Relaxed structures from a DFT study of a Si dangling bond (backed by three N) near the interface of Si3N4 on the polar faces of Al0.25Ga0.75N

They can include metastable forms and reference structures, such as a clean host or a free molecule. Learned potentials proposed many of the starting structures, and made any amorphous part.

A reaction's end (Al20Ga55H23N146Si50), relaxed in r2SCAN:
294
Lattice="11.4786 0 0 -0.4415 11.4701 0 -0.3003 -0.2072 23.7841" pbc="T T T"
H 7.275 10.322 0.019
N 10.197 1.204 0.481
N 0.042 6.635 0.541
N 9.176 4.41 0.684
N 6.992 1.983 0.783
N 3.835 2.719 0.837
N 0.751 3.525 0.844
N 6.09 5.029 0.77
N 2.126 8.902 0.836
N 10.563 9.685 0.817
N 4.305 11.082 0.78
N 1.637 0.421 0.944
N 3.102 5.809 0.944
N 8.304 7.374 0.917
N 5.244 8.045 0.907
N 7.469 10.426 1.005
Ga 8.743 2.501 1.244
Ga 10.141 7.861 1.328
Al 9.25 10.971 1.312
Ga 6.537 0.281 1.423
Ga 3.36 0.897 1.437
Al 0.406 1.682 1.357
Ga 5.69 3.191 1.399
Ga 10.953 4.876 1.401
Ga 7.836 5.575 1.444
Al 4.764 6.272 1.448
Ga 1.792 7.052 1.371
Al 0.841 10.191 1.409
Ga 2.581 4.101 1.456
Ga 6.987 8.635 1.539
Ga 3.902 9.333 1.493
N 9.229 10.941 3.23
N 0.359 1.758 3.271
N 8.791 2.518 3.252
N 10.966 4.849 3.312
N 10.104 7.846 3.288
N 0.862 10.079 3.32
N 6.529 0.21 3.37
N 3.492 0.958 3.383
N 5.664 3.324 3.356
N 2.578 4.06 3.404
N 7.826 5.55 3.366
N 4.826 6.332 3.369
N 1.737 7.116 3.368
N 6.949 8.616 3.447
N 3.898 9.323 3.418
Ga 1.685 0.448 3.917
Ga 10.099 1.245 3.94
Ga 6.999 2.017 3.93
Ga 9.203 4.29 3.95
Al 3.043 5.833 3.922
Ga 10.549 9.652 3.926
Ga 3.904 2.757 3.986
Ga 0.806 3.521 3.964
Al 6.088 5.06 3.972
Ga -0.031 6.613 3.989
Ga 8.334 7.346 3.973
Al 5.217 8.081 4.011
Al 2.138 8.859 3.993
Ga 7.457 10.437 3.966
Ga 4.345 11.147 4.031
N 3 5.848 5.847
N 1.695 0.463 5.89
N 10.099 1.231 5.892
N 6.99 1.961 5.9
N 3.897 2.754 5.928
N 0.777 3.547 5.919
N 9.254 4.303 5.899
N 6.108 5.046 5.856
N -0.028 6.562 5.939
N 8.338 7.364 5.909
N 5.193 8.133 5.89
N 2.166 8.856 5.895
N 10.539 9.655 5.878
N 7.424 10.459 5.918
N 4.371 11.132 5.983
Al 6.549 0.216 6.528
Ga 8.763 2.502 6.51
Ga 5.671 3.263 6.531
Ga 2.572 4.055 6.521
Al 10.985 4.806 6.519
Ga 7.875 5.561 6.494
Ga 4.776 6.323 6.516
Al 1.724 7.099 6.489
Ga 10.115 7.877 6.528
Ga 6.978 8.646 6.501
Al 3.895 9.369 6.521
Ga 0.834 10.149 6.548
Ga 9.213 10.919 6.539
Ga 3.455 0.967 6.561
Ga 0.387 1.741 6.556
N 6.539 0.218 8.432
N 10.995 4.795 8.415
N 7.828 5.558 8.429
N 1.73 7.101 8.378
N 6.946 8.628 8.444
N 3.924 9.332 8.411
N 3.424 1.006 8.524
N 0.421 1.702 8.527
N 8.76 2.505 8.452
N 5.634 3.287 8.489
N 2.615 4.011 8.482
N 4.83 6.319 8.474
N 10.109 7.915 8.469
N 0.85 10.196 8.522
N 9.215 10.917 8.49
Ga 9.202 4.316 9.023
Al 6.109 5.036 9.048
Ga -0.036 6.609 9.021
Ga 8.317 7.364 9.011
Al 5.224 8.094 9.029
Ga 10.09 1.238 9.106
Ga 6.983 2.001 9.089
Al 3.901 2.761 9.1
Ga 0.845 3.52 9.128
Ga 3.024 5.819 9.089
Ga 2.157 8.861 9.113
Ga 7.431 10.41 9.079
Ga 4.311 11.137 9.06
Al 1.722 0.457 9.169
Ga 10.562 9.696 9.188
N 9.197 4.318 10.945
N 6.129 5.005 10.941
N -0.013 6.651 10.942
N 8.346 7.387 10.919
N 5.212 8.09 10.916
N 10.072 1.298 11.049
N 3.906 2.769 11
N 2.967 5.846 11.036
N 7.435 10.412 11.039
N 4.264 11.052 10.999
N 1.694 0.459 11.098
N 7.041 1.983 11.061
N 0.821 3.498 11.126
N 2.183 8.811 11.08
N 10.562 9.759 11.207
Ga 10.974 4.874 11.513
Ga 6.469 0.166 11.581
Al 8.789 2.584 11.57
Ga 5.673 3.235 11.631
Ga 7.862 5.626 11.574
Ga 4.785 6.275 11.559
Ga 10.1 7.905 11.601
Ga 6.985 8.599 11.563
Al 3.931 9.272 11.608
Ga 3.485 0.974 11.702
Al 0.353 1.712 11.652
Al 1.672 7.076 11.675
Ga 2.605 4.062 11.779
Ga 9.133 11.027 11.751
Ga 0.945 10.12 11.87
H 0.227 1.51 13.228
H 3.776 1.14 13.289
N 6.084 -0.022 13.407
N 8.946 2.951 13.375
N 10.803 5.211 13.432
N 8.076 5.777 13.485
N 5.007 6.11 13.459
N 1.394 7.158 13.546
N 9.991 7.824 13.495
N 6.976 8.286 13.451
N 4.055 8.695 13.557
N 5.568 3.142 13.719
N 2.95 4.28 13.652
N 9.02 -0.007 13.793
N 1.568 9.837 13.818
H 6.54 3.382 13.947
H -0.014 4.541 13.858
Si 9.16 4.577 13.91
H 4.262 9.631 13.949
Si 8.394 7.418 14.004
Si 5.486 7.621 14.045
Si -0.213 6.847 14.113
Si 4.552 4.654 14.212
H 0.437 2.649 14.288
Si 2.38 8.349 14.317
H 9.317 10.968 14.346
Si 5.573 1.322 14.416
Si 8.832 1.719 14.543
Si 6.95 11.176 14.473
N 0.544 3.392 14.991
N 7.245 1.378 15.107
Si 2.162 3.903 15.11
Si 0.879 10.603 15.111
N 1.504 0.804 15.378
N 10.652 10.646 15.537
N 9.245 4.364 15.57
N 4.636 0.447 15.75
N 3.341 2.733 15.7
N 8.459 7.855 15.715
N 10.08 1.845 15.762
N 5.683 7.655 15.758
N 6.584 10.178 15.787
N -0.384 6.801 15.868
Si 10.618 3.467 16.021
N 4.696 4.824 15.951
N 2.801 8.05 16.007
Si -0.121 0.809 16.139
Si 3.002 1.172 16.144
H 9.047 5.135 16.191
N 1.942 5.26 16.235
Si 7.031 8.59 16.297
Si 4.364 7.931 16.75
Si 4.487 3.335 16.842
Si 9.801 7.585 16.751
N 1.271 10.021 16.753
Si 5.257 10.863 16.771
H 6.287 1.993 16.927
H 8.042 2.65 16.954
Si 0.495 5.756 17.003
Si 3.429 5.398 17.054
Si -0.38 10.199 17.156
H 7.801 3.185 17.402
N 4.237 9.577 17.389
N 11.073 4.204 17.474
Si 2.5 9.167 17.453
N 5.574 2.296 17.589
H 6.823 6.022 17.705
N 2.568 1.349 17.794
N 10.289 8.917 17.799
N -0.161 0.316 17.866
N 9.402 6.433 17.946
N 6.841 0.122 18.032
N 4.047 6.702 17.953
N 7.08 8.77 18.011
N 3.457 4.01 18.059
H 1.987 0.623 18.184
N 0.611 6.754 18.439
H 8.784 2.146 18.547
Si 7.938 5.993 18.668
Si 7.366 10.365 18.738
Si 2.651 2.728 18.801
Si 10.087 3.884 18.934
Si 5.891 1.263 19.017
N 9.67 2.21 19.042
N 8.38 4.444 19.245
Si 10.574 6.517 19.227
N 2.107 8.851 19.194
Si 10.368 0.679 19.301
N 8.973 10.672 19.374
Si 10.105 9.295 19.502
Si 6.498 8.131 19.576
Si 4.273 6.28 19.677
N 4.968 -0.069 19.823
N 1.285 3.023 19.84
Si 1.606 7.27 19.797
N 10.949 4.99 19.941
N 3.799 2.305 19.987
N 5.425 4.907 20.016
N 2.566 5.862 20.138
N 7.495 6.87 20.11
N 4.89 7.926 20.128
N 6.394 2.481 20.217
N 9.901 7.769 20.177
N 6.634 9.759 20.178
Si 7.115 4.042 20.309
N 2.137 0.318 20.377
Si 1.715 10.062 20.442
Si 1.135 4.657 20.482
N -0.03 9.887 20.454
Si 4.889 3.376 20.606
Si 3.767 0.745 20.66
Si 4.776 9.735 20.666
Si 1.125 1.592 20.928
N 10.993 0.918 21.027
H -0.39 10.694 20.981
Si 8.695 7.377 21.328
N 0.707 7.371 21.42
H 0.165 8.235 21.378
N 3.133 9.873 21.542
Si 7.259 10.097 21.776
N 8.364 0.286 22.024
N 7.346 4.316 22.046
N 0.779 4.832 22.195
N 9.547 6.03 22.22
N 8.208 8.752 22.18
N 4.072 0.943 22.337
N 4.509 3.649 22.267
N 5.528 10.146 22.268
H 7.562 0.829 22.365
Si 9.807 1.256 22.384
N 1.67 2.299 22.408
N 10.11 3.038 22.384
H 5.475 6.141 22.395
Si -0.161 6.244 22.504
Si 8.959 4.406 22.693
Si 5.763 4.751 22.801
Si 4.047 10.828 22.815
Si 3.425 2.416 22.901
Si 0.371 3.353 22.905
H 1.903 8.674 23.599
H 10.208 9.454 23.577
H 7.946 7.325 23.69
H 4.973 7.898 23.67

A reaction's end (Al20Ga55H23N146Si50), relaxed in r2SCAN:
294
Lattice="11.4786 0 0 -0.4415 11.4701 0 -0.3003 -0.2072 23.7841" pbc="T T T"
H 7.273 10.319 0.018
N 10.194 1.202 0.475
N 0.04 6.633 0.542
N 9.171 4.41 0.68
N 6.988 1.983 0.78
N 3.829 2.718 0.835
N 0.746 3.524 0.839
N 6.088 5.029 0.766
N 2.124 8.901 0.836
N 10.56 9.683 0.817
N 4.301 11.082 0.778
N 1.634 0.419 0.942
N 3.099 5.808 0.942
N 8.301 7.373 0.918
N 5.242 8.045 0.906
N 7.466 10.425 1.004
Ga 8.739 2.5 1.241
Ga 10.138 7.86 1.329
Al 9.248 10.97 1.31
Ga 6.534 0.281 1.421
Ga 3.357 0.896 1.436
Al 0.402 1.681 1.353
Ga 5.686 3.191 1.396
Ga 10.948 4.875 1.399
Ga 7.832 5.574 1.444
Al 4.761 6.272 1.446
Ga 1.79 7.052 1.372
Al 0.838 10.19 1.408
Ga 2.576 4.1 1.455
Ga 6.984 8.635 1.539
Ga 3.9 9.333 1.492
N 8.789 2.517 3.25
N 9.226 10.94 3.228
N 0.357 1.757 3.268
N 10.963 4.848 3.31
N 10.102 7.845 3.289
N 0.86 10.078 3.319
N 6.526 0.209 3.368
N 3.49 0.957 3.381
N 5.661 3.323 3.354
N 2.575 4.059 3.402
N 7.824 5.549 3.366
N 4.824 6.331 3.368
N 1.735 7.115 3.368
N 6.947 8.615 3.447
N 3.896 9.322 3.417
Ga 1.683 0.447 3.916
Ga 10.096 1.244 3.939
Ga 6.996 2.016 3.929
Ga 9.201 4.288 3.949
Al 3.041 5.831 3.922
Ga 10.546 9.652 3.926
Ga 3.902 2.756 3.985
Ga 0.804 3.52 3.963
Al 6.086 5.059 3.971
Ga -0.033 6.612 3.988
Ga 8.331 7.345 3.973
Al 5.215 8.08 4.011
Al 2.136 8.858 3.993
Ga 7.455 10.437 3.966
Ga 4.343 11.146 4.031
N 2.999 5.846 5.847
N 1.694 0.462 5.889
N 10.097 1.229 5.891
N 6.988 1.96 5.9
N 3.896 2.752 5.927
N 0.775 3.546 5.918
N 9.253 4.302 5.899
N 6.107 5.045 5.856
N -0.03 6.561 5.939
N 8.336 7.362 5.909
N 5.192 8.132 5.89
N 2.165 8.855 5.894
N 10.536 9.654 5.877
N 7.423 10.457 5.918
N 4.37 11.131 5.982
Al 6.548 0.215 6.53
Ga 8.762 2.501 6.511
Ga 5.67 3.261 6.532
Ga 2.57 4.053 6.52
Al 10.983 4.804 6.519
Ga 7.874 5.559 6.495
Ga 4.775 6.322 6.516
Al 1.723 7.098 6.488
Ga 10.113 7.876 6.528
Ga 6.977 8.646 6.502
Al 3.894 9.368 6.522
Ga 0.832 10.147 6.547
Ga 9.211 10.918 6.54
Ga 3.454 0.965 6.561
Ga 0.385 1.739 6.554
N 6.539 0.218 8.434
N 10.994 4.793 8.415
N 7.829 5.555 8.431
N 1.73 7.098 8.377
N 6.947 8.627 8.447
N 3.924 9.331 8.412
N 3.424 1.002 8.523
N 0.419 1.7 8.525
N 8.759 2.504 8.453
N 5.634 3.286 8.49
N 2.614 4.008 8.481
N 4.83 6.317 8.475
N 10.108 7.913 8.469
N 0.848 10.192 8.52
N 9.213 10.916 8.492
Ga 9.202 4.314 9.027
Al 6.11 5.034 9.05
Ga -0.035 6.607 9.021
Ga 8.317 7.361 9.013
Al 5.224 8.092 9.028
Ga 10.089 1.236 9.107
Ga 6.983 2 9.092
Al 3.901 2.758 9.101
Ga 0.845 3.516 9.126
Ga 3.023 5.816 9.087
Ga 2.156 8.859 9.111
Ga 7.429 10.41 9.084
Ga 4.312 11.136 9.065
Al 1.72 0.454 9.166
Ga 10.561 9.694 9.188
N 6.132 5.003 10.944
N -0.011 6.649 10.941
N 8.346 7.383 10.922
N 5.214 8.089 10.915
N 3.907 2.765 11
N 9.2 4.315 10.95
N 2.968 5.843 11.034
N 7.432 10.413 11.046
N 4.267 11.052 11.006
N 1.69 0.454 11.089
N 10.071 1.296 11.051
N 7.042 1.984 11.064
N 0.822 3.493 11.124
N 2.184 8.809 11.079
N 10.561 9.756 11.208
Ga 10.978 4.871 11.511
Ga 6.467 0.171 11.592
Al 0.355 1.706 11.649
Al 8.79 2.581 11.577
Ga 5.672 3.232 11.633
Ga 7.864 5.622 11.583
Ga 4.787 6.275 11.555
Ga 10.102 7.902 11.601
Ga 6.986 8.597 11.563
Al 3.932 9.271 11.606
Ga 3.477 0.97 11.71
Al 1.674 7.073 11.674
Ga 2.606 4.057 11.774
Ga 9.133 11.026 11.755
Ga 0.946 10.119 11.867
H 0.232 1.497 13.226
H 3.71 1.124 13.287
N 6.097 0.02 13.425
N 8.952 2.947 13.384
N 10.819 5.207 13.432
N 8.088 5.768 13.498
N 5.01 6.115 13.454
N 1.4 7.155 13.546
N 9.996 7.819 13.495
N 6.982 8.28 13.45
N 2.95 4.28 13.646
N 4.062 8.699 13.557
N 5.573 3.151 13.733
N 9.024 -0.001 13.805
N 1.573 9.833 13.816
H 6.544 3.407 13.95
H 0.004 4.536 13.856
Si 9.181 4.571 13.913
Si 8.399 7.415 14.007
Si 5.491 7.623 14.045
H 4.264 9.634 13.952
Si -0.207 6.846 14.115
Si 4.543 4.665 14.206
H 0.469 2.626 14.285
Si 2.386 8.347 14.315
H 9.322 10.971 14.355
Si 5.61 1.352 14.455
Si 6.959 11.19 14.489
Si 8.848 1.725 14.564
N 0.571 3.373 14.985
N 7.268 1.394 15.15
Si 2.178 3.903 15.111
Si 0.89 10.596 15.112
N 1.519 0.797 15.381
N 10.664 10.64 15.538
N 9.305 4.355 15.571
N 3.36 2.733 15.703
N 8.462 7.861 15.715
N 4.655 0.463 15.768
N 10.102 1.838 15.771
N 5.689 7.653 15.759
N 6.585 10.18 15.79
N 4.646 4.848 15.94
N -0.386 6.804 15.87
Si 10.659 3.449 16.021
N 2.805 8.045 16.005
Si -0.105 0.799 16.141
Si 3.016 1.173 16.144
H 9.123 5.131 16.189
N 1.925 5.258 16.234
H 7.309 4.037 16.307
H 6.761 4.534 16.29
Si 7.033 8.592 16.299
Si 4.367 7.927 16.749
Si 4.503 3.35 16.845
Si 9.8 7.589 16.752
N 1.278 10.015 16.754
Si 5.262 10.865 16.779
H 6.385 2.072 16.944
Si 0.486 5.755 17.006
Si 3.405 5.405 17.056
Si -0.371 10.194 17.159
N 4.241 9.575 17.387
N 11.086 4.2 17.475
Si 2.505 9.162 17.457
N 5.647 2.356 17.593
H 6.784 6.103 17.74
N 2.583 1.352 17.792
N 10.291 8.916 17.802
N -0.151 0.312 17.867
N 9.392 6.432 17.942
N 6.843 0.126 18.036
N 4.034 6.705 17.955
N 7.081 8.773 18.013
N 3.457 4.012 18.056
H 2.021 0.616 18.193
N 0.599 6.747 18.446
H 8.739 2.135 18.506
Si 7.922 6.002 18.662
Si 7.363 10.365 18.74
Si 2.651 2.732 18.797
Si 10.056 3.885 18.904
Si 5.897 1.276 19.014
N 9.635 2.205 18.982
N 8.343 4.429 19.19
Si 10.56 6.513 19.228
N 2.101 8.849 19.195
Si 10.354 0.684 19.281
N 8.97 10.673 19.367
Si 10.102 9.297 19.504
Si 6.497 8.127 19.577
Si 4.264 6.279 19.676
N 4.966 -0.063 19.815
N 1.28 3.025 19.829
Si 1.598 7.268 19.799
N 10.917 4.978 19.935
N 3.795 2.308 19.985
N 5.415 4.905 20.015
N 2.556 5.86 20.135
N 7.496 6.868 20.118
N 4.888 7.924 20.127
N 6.388 2.478 20.232
N 9.896 7.771 20.176
N 6.631 9.757 20.178
Si 7.102 4.044 20.293
N 2.132 0.319 20.371
Si 1.71 10.064 20.441
Si 1.113 4.653 20.472
N -0.036 9.889 20.459
Si 4.883 3.374 20.612
Si 3.763 0.746 20.655
Si 4.774 9.737 20.662
Si 1.117 1.596 20.916
N 10.978 0.935 21.003
H -0.395 10.703 20.975
Si 8.693 7.38 21.332
N 0.7 7.371 21.421
H 0.158 8.235 21.38
N 3.13 9.877 21.537
Si 7.255 10.1 21.775
N 8.357 0.289 22.017
N 7.343 4.322 22.033
N 0.767 4.831 22.186
N 9.542 6.034 22.223
N 8.208 8.757 22.182
N 4.065 0.944 22.333
N 4.502 3.651 22.27
N 5.524 10.149 22.266
H 7.553 0.835 22.351
Si 9.799 1.259 22.376
N 1.661 2.298 22.4
N 10.102 3.039 22.38
H 5.469 6.144 22.393
Si -0.166 6.245 22.506
Si 8.952 4.408 22.689
Si 5.76 4.753 22.796
Si 4.043 10.83 22.813
Si 3.417 2.416 22.899
Si 0.364 3.352 22.9
H 1.9 8.673 23.598
H 10.205 9.453 23.576
H 7.943 7.323 23.691
H 4.971 7.897 23.669

A reaction's end (Al20Ga55H23N146Si50), relaxed in r2SCAN:
294
Lattice="11.4786 0 0 -0.4415 11.4701 0 -0.3003 -0.2072 23.7841" pbc="T T T"
H 7.288 10.32 0.017
N 10.196 1.206 0.472
N 0.052 6.636 0.553
N 9.175 4.414 0.68
N 6.99 1.988 0.787
N 3.833 2.717 0.837
N 0.751 3.529 0.837
N 6.092 5.033 0.768
N 2.129 8.903 0.837
N 10.565 9.685 0.82
N 4.307 11.083 0.771
N 1.637 0.422 0.947
N 8.305 7.376 0.921
N 5.246 8.048 0.907
N 3.104 5.81 0.951
N 7.469 10.43 1.005
Ga 8.744 2.505 1.232
Al 0.404 1.685 1.347
Ga 10.143 7.862 1.326
Al 9.251 10.973 1.305
Ga 6.537 0.283 1.413
Ga 3.363 0.896 1.43
Ga 5.688 3.197 1.392
Ga 10.952 4.879 1.396
Ga 7.836 5.576 1.442
Al 4.768 6.274 1.445
Ga 1.795 7.055 1.375
Al 0.84 10.192 1.403
Ga 2.579 4.101 1.451
Ga 6.989 8.64 1.536
Ga 3.905 9.337 1.488
N 8.791 2.522 3.248
N 9.229 10.944 3.228
N 0.358 1.761 3.266
N 10.966 4.852 3.311
N 10.103 7.848 3.29
N 0.862 10.081 3.318
N 6.528 0.212 3.366
N 3.492 0.959 3.38
N 5.662 3.328 3.355
N 2.576 4.062 3.402
N 7.826 5.553 3.368
N 4.827 6.336 3.37
N 1.738 7.119 3.374
N 6.949 8.62 3.448
N 3.898 9.326 3.416
Ga 1.684 0.451 3.907
Ga 10.097 1.249 3.933
Ga 6.998 2.02 3.92
Ga 9.203 4.292 3.944
Al 3.044 5.835 3.916
Ga 10.547 9.655 3.921
Ga 3.903 2.759 3.979
Ga 0.805 3.524 3.958
Al 6.088 5.063 3.969
Ga -0.032 6.615 3.985
Ga 8.333 7.349 3.969
Al 5.217 8.085 4.007
Al 2.139 8.863 3.99
Ga 7.457 10.441 3.96
Ga 4.346 11.149 4.026
N 3 5.85 5.846
N 1.693 0.467 5.885
N 10.097 1.235 5.889
N 6.988 1.965 5.897
N 3.895 2.757 5.925
N 0.775 3.551 5.917
N 9.252 4.307 5.898
N 6.107 5.05 5.857
N -0.03 6.565 5.939
N 8.335 7.367 5.91
N 5.192 8.137 5.891
N 2.165 8.86 5.894
N 10.536 9.659 5.876
N 7.422 10.462 5.916
N 4.369 11.136 5.981
Al 6.548 0.221 6.521
Ga 0.385 1.744 6.548
Ga 8.761 2.506 6.504
Ga 5.67 3.265 6.524
Ga 2.57 4.058 6.513
Al 10.982 4.809 6.514
Ga 7.874 5.564 6.49
Ga 4.774 6.327 6.511
Al 1.722 7.103 6.482
Ga 10.114 7.881 6.522
Ga 6.977 8.651 6.497
Al 3.894 9.373 6.517
Ga 0.832 10.153 6.54
Ga 9.212 10.923 6.533
Ga 3.452 0.971 6.552
N 6.537 0.224 8.429
N 8.757 2.51 8.45
N 10.991 4.798 8.413
N 7.827 5.561 8.43
N 1.728 7.105 8.375
N 6.945 8.633 8.446
N 3.922 9.337 8.411
N 3.421 1.01 8.519
N 0.416 1.706 8.523
N 5.631 3.292 8.487
N 2.611 4.014 8.478
N 4.828 6.323 8.475
N 10.106 7.919 8.467
N 0.847 10.199 8.517
N 9.212 10.922 8.488
Ga 9.199 4.319 9.022
Al 6.107 5.039 9.042
Ga -0.038 6.612 9.014
Ga 8.316 7.367 9.005
Al 5.221 8.098 9.022
Ga 10.086 1.243 9.102
Ga 6.98 2.007 9.082
Al 3.898 2.764 9.093
Ga 0.841 3.522 9.12
Ga 3.019 5.822 9.079
Ga 2.153 8.866 9.105
Ga 7.428 10.418 9.073
Ga 4.308 11.145 9.053
Al 1.718 0.461 9.16
Ga 10.559 9.701 9.18
N 9.194 4.322 10.949
N 6.128 5.01 10.941
N -0.014 6.654 10.937
N 8.344 7.39 10.919
N 5.209 8.096 10.918
N 10.064 1.303 11.049
N 3.901 2.774 10.996
N 2.962 5.85 11.031
N 7.428 10.423 11.039
N 4.261 11.062 10.996
N 1.686 0.462 11.087
N 7.036 1.991 11.057
N 0.816 3.5 11.121
N 2.181 8.817 11.079
N 10.558 9.764 11.203
Ga 10.973 4.877 11.51
Ga 4.779 6.274 11.537
Ga 6.988 8.609 11.543
Ga 6.462 0.181 11.579
Al 0.348 1.713 11.645
Al 8.783 2.587 11.574
Ga 5.667 3.236 11.623
Ga 7.862 5.628 11.575
Ga 10.103 7.909 11.591
Al 3.927 9.287 11.589
Ga 3.472 0.979 11.703
Al 1.668 7.081 11.671
Ga 9.13 11.033 11.75
Ga 2.596 4.063 11.767
Ga 0.94 10.129 11.863
H 0.223 1.503 13.221
H 3.719 1.138 13.283
N 6.077 0.02 13.409
N 8.926 2.951 13.383
N 10.804 5.214 13.43
N 6.976 8.293 13.444
N 8.073 5.781 13.496
N 5.002 6.12 13.456
N 1.394 7.167 13.543
N 9.994 7.829 13.485
N 2.935 4.29 13.643
N 4.066 8.718 13.573
N 5.565 3.156 13.73
N 9.007 -0.009 13.803
N 1.572 9.849 13.813
H 6.538 3.41 13.942
H -0.015 4.541 13.859
Si 9.164 4.578 13.913
H 4.269 9.661 13.948
Si 8.404 7.425 13.996
Si 5.479 7.643 13.971
Si -0.214 6.851 14.118
Si 4.527 4.657 14.202
H 0.446 2.636 14.282
Si 2.368 8.362 14.314
Si 5.588 1.349 14.448
H 9.31 10.971 14.356
Si 6.934 11.181 14.471
Si 8.832 1.722 14.562
N 0.55 3.383 14.981
N 7.25 1.373 15.146
Si 2.156 3.911 15.109
Si 0.885 10.62 15.107
N 1.518 0.82 15.375
N 10.659 10.663 15.527
N 9.274 4.362 15.568
N 3.366 2.762 15.698
N 8.464 7.872 15.7
N 6.497 10.126 15.737
N 4.642 0.469 15.764
N 10.087 1.846 15.759
N 5.712 7.556 15.795
N 4.66 4.884 15.938
N -0.393 6.813 15.866
Si 10.632 3.461 16.023
H 5.885 6.554 16.028
N 2.797 8.063 15.995
Si -0.111 0.821 16.138
Si 3.013 1.199 16.142
H 9.083 5.125 16.203
N 1.903 5.262 16.231
H 7.259 4.035 16.32
Si 7.089 8.626 16.331
H 6.909 4.563 16.713
N 1.266 10.034 16.746
Si 4.516 3.372 16.847
Si 9.797 7.586 16.77
Si 4.312 7.945 16.794
Si 5.254 10.88 16.788
H 6.39 2.084 16.947
Si 0.458 5.756 17.017
Si 3.371 5.405 17.06
Si -0.388 10.215 17.154
N 4.233 9.579 17.381
N 11.062 4.209 17.472
Si 2.471 9.182 17.475
N 5.64 2.358 17.585
N 2.58 1.368 17.787
N 10.281 8.937 17.796
N -0.156 0.336 17.859
N 9.359 6.444 17.941
N 3.998 6.707 17.944
N 6.841 0.137 18.026
N 7.125 8.839 18.003
N 3.459 4.019 18.051
H 2.004 0.637 18.18
N 0.571 6.75 18.45
H 8.692 2.146 18.568
Si 7.749 6.051 18.556
Si 2.66 2.739 18.805
Si 7.366 10.393 18.768
Si 9.992 3.919 18.899
Si 5.894 1.294 19.02
N 9.618 2.224 18.981
N 8.309 4.461 19.155
Si 10.506 6.513 19.223
N 2.086 8.855 19.19
Si 10.35 0.712 19.283
N 8.977 10.699 19.376
Si 6.537 8.048 19.524
Si 10.104 9.312 19.51
Si 4.269 6.283 19.677
N 4.982 -0.062 19.81
N 1.292 3.033 19.83
Si 1.576 7.269 19.799
N 10.894 4.981 19.933
N 3.817 2.303 19.974
N 5.397 4.91 20.029
N 2.547 5.87 20.119
N 4.899 7.922 20.086
N 6.399 2.498 20.228
N 7.529 6.86 20.204
N 9.91 7.79 20.182
N 6.643 9.722 20.177
Si 7.104 4.088 20.277
N 2.141 0.327 20.367
Si 1.714 10.071 20.445
Si 1.094 4.662 20.46
N -0.03 9.908 20.457
Si 4.895 3.372 20.621
Si 3.776 0.74 20.652
Si 4.812 9.714 20.651
Si 1.125 1.604 20.914
N 10.986 0.953 20.999
H -0.388 10.723 20.971
N 0.708 7.384 21.434
Si 8.711 7.404 21.353
H 0.156 8.241 21.39
N 3.146 9.877 21.523
Si 7.276 10.098 21.769
N 8.358 0.307 21.999
N 7.346 4.335 22.033
N 0.772 4.835 22.18
N 9.563 6.048 22.245
N 8.27 8.803 22.212
N 4.073 0.943 22.331
H 7.546 0.86 22.295
N 4.51 3.646 22.278
N 5.539 10.143 22.263
Si 9.798 1.272 22.367
N 1.667 2.3 22.401
N 10.106 3.048 22.383
H 5.455 6.148 22.401
Si -0.156 6.251 22.511
Si 8.958 4.424 22.684
Si 5.766 4.759 22.794
Si 4.056 10.825 22.801
Si 3.423 2.414 22.899
Si 0.368 3.358 22.896
H 1.902 8.671 23.599
H 10.187 9.45 23.579
H 7.95 7.325 23.693
H 4.977 7.899 23.67
